Relaxed surfaces of In4Se (I4/m)

Miller indices refer to the conventional cell with roughly a = 8.5 Å, c = 3.7 Å. A slab's termination, or an adsorbate's site, needn't be the most stable one. Unless it was free, the lattice is the bulk crystal's, which may come from another functional.

A (301) slab (24 In and 6 Se atoms), relaxed in r2SCAN+rVV10:
30
Lattice="8.1074 0 0 3.9522 7.0788 0 0 0 26.946" pbc="T T F"
In 2.134 2.094 7.288
Se 4.848 3.178 7.74
In 5.869 5.818 7.817
In 4.826 0.065 8.346
In 8.29 3.965 9.021
In 7.855 0.647 9.293
In 3.197 4.588 9.618
Se 2.699 1.335 10.068
In 5.504 2.484 10.53
In 6.189 5.697 10.91
In 9.281 6.428 11.678
In 8.684 2.931 11.902
Se 8.055 0.145 12.314
In 3.53 3.976 12.799
In 2.9 0.906 13.215
In 6.525 4.626 13.731
In 5.895 1.556 14.147
Se 9.478 5.387 14.632
In 8.848 2.601 15.044
In 4.096 6.183 15.268
In 7.188 6.914 16.036
In 3.92 3.048 16.416
Se 6.726 4.197 16.878
In 6.228 0.944 17.328
In 9.678 4.885 17.653
In 1.134 1.567 17.925
In 4.598 5.467 18.6
In 7.508 6.793 19.129
Se 4.577 2.354 19.206
In 7.291 3.438 19.658

A (101) slab (20 In and 5 Se atoms), relaxed in r2SCAN+rVV10 with the first 11 atoms held:
25
Lattice="6.1031 0 0 0.5834 6.0751 0 0 0 30.821" pbc="T T F"
In 1.461 0.345 11.869
Se 5.52 5.015 12.617
In 2.892 3.61 13.365
In 6.003 2.329 14.027
In 3.286 0.566 14.635
In 0.878 5.36 15.297
Se 4.353 3.955 16.046
In 1.725 2.55 16.794
In 4.836 1.269 17.456
In 2.703 5.581 18.064
In 5.814 4.3 18.726
In 3.829 2.771 7.638
In 3.642 5.808 7.618
In 0.74 2.511 7.871
Se 1.017 5.947 8.894
In 2.66 3.785 10.239
In 4.152 0.496 10.373
In 5.89 2.88 10.822
Se 3.263 3.012 19.552
In 0.149 1.197 20.06
In 3.128 0.32 21.184
In 1.369 4.063 21.525
In 4.545 3.463 22.202
In 5.962 0.581 23.131
Se 2.298 2.039 23.223

A (312) slab (28 In and 7 Se atoms), relaxed in r2SCAN+rVV10 with the first 15 atoms held:
35
Lattice="6.1031 0 0 -2.3334 13.648 0 0 0 23.6987" pbc="T T F"
In -0.1 5.178 10.222
In 1.461 2.247 10.299
Se 4.353 7.768 10.323
In 1.142 13.288 10.348
In 2.703 10.358 10.424
In -1.85 12.946 11.749
Se 4.936 1.887 11.849
In -0.289 10.015 11.825
In 1.725 7.408 11.874
In 3.286 4.477 11.95
In 4.836 7.065 13.275
In 2.309 1.528 13.4
In 0.294 4.135 13.351
Se 3.186 9.655 13.376
In 1.536 12.245 13.476
Se -0.555 6.003 7.157
In 2.56 0.452 7.343
In 1.032 3.622 7.424
In 2.25 11.497 7.364
In 3.919 8.564 7.479
In 3.247 5.411 8.694
In 1.077 7.752 8.651
Se -2.216 13.49 8.678
In 4.536 2.442 8.85
In -0.536 10.932 8.835
In 5.337 1.333 14.849
In 1.972 6.491 14.863
Se 3.653 3.933 15.02
In 0.359 9.671 15.048
In -1.811 12.012 15.005
In 3.62 8.858 16.219
In 2.738 0.153 16.275
In -0.813 5.925 16.335
In 1.21 3.322 16.356
Se 1.991 11.42 16.541

A (321) slab (48 In and 12 Se atoms), relaxed in r2SCAN+rVV10 with the first 22 atoms held:
60
Lattice="6.1031 0 0 0.2695 21.3716 0 0 0 26.0359" pbc="T T F"
Se 3.77 6.027 11.069
Se 0.853 16.712 11.069
In 5.231 8.7 11.463
In 2.314 19.386 11.463
In 3.87 0.737 11.999
In 0.953 11.423 11.999
In 5.42 3.643 12.087
In 2.503 14.329 12.087
In 1.142 6.366 12.624
In 4.328 17.052 12.624
Se 2.603 9.04 13.018
Se 5.789 19.726 13.018
In 0.878 1.028 13.412
In 4.064 11.714 13.412
In 2.703 3.751 13.948
In 5.889 14.436 13.948
In 4.253 6.657 14.037
In 1.336 17.342 14.037
In 6.078 9.379 14.573
In 3.161 20.065 14.573
Se 4.353 1.367 14.967
Se 1.436 12.053 14.967
Se 6.226 21.354 6.669
In 1.223 2.076 7.67
In 2.937 4.581 7.731
In 5.031 13.992 7.85
In 1.699 19.738 8.246
In 3.85 0.455 8.343
In 6.151 17.025 8.315
In 4.16 7.341 8.607
In 0.391 11.485 8.676
Se 2.348 13.599 8.937
Se 4.882 2.972 9.045
In 0.773 6.009 9.593
In 1.802 9.007 9.602
In 3.356 16.398 9.636
In 5.131 19.481 10.14
In 3.705 11.489 10.231
In 0.677 0.785 10.438
In 2.332 3.41 10.785
In 5.568 14.089 10.917
In 2.824 14.676 15.119
In 5.791 3.984 15.251
In 1.342 6.609 15.598
In 4.687 17.276 15.804
In 3.261 9.285 15.896
In 1.247 1.385 16.443
In 5.036 12.367 16.4
In 0.487 19.758 16.434
Se 3.24 4.422 16.99
Se 6.044 15.167 17.099
In 3.963 0.053 17.429
In 1.898 17.28 17.359
In 4.272 6.939 17.693
In 2.242 11.741 17.721
In 0.59 9.028 17.79
In 3.361 14.774 18.186
In 5.186 2.813 18.305
In 0.797 5.318 18.366
Se 2.166 7.412 19.367
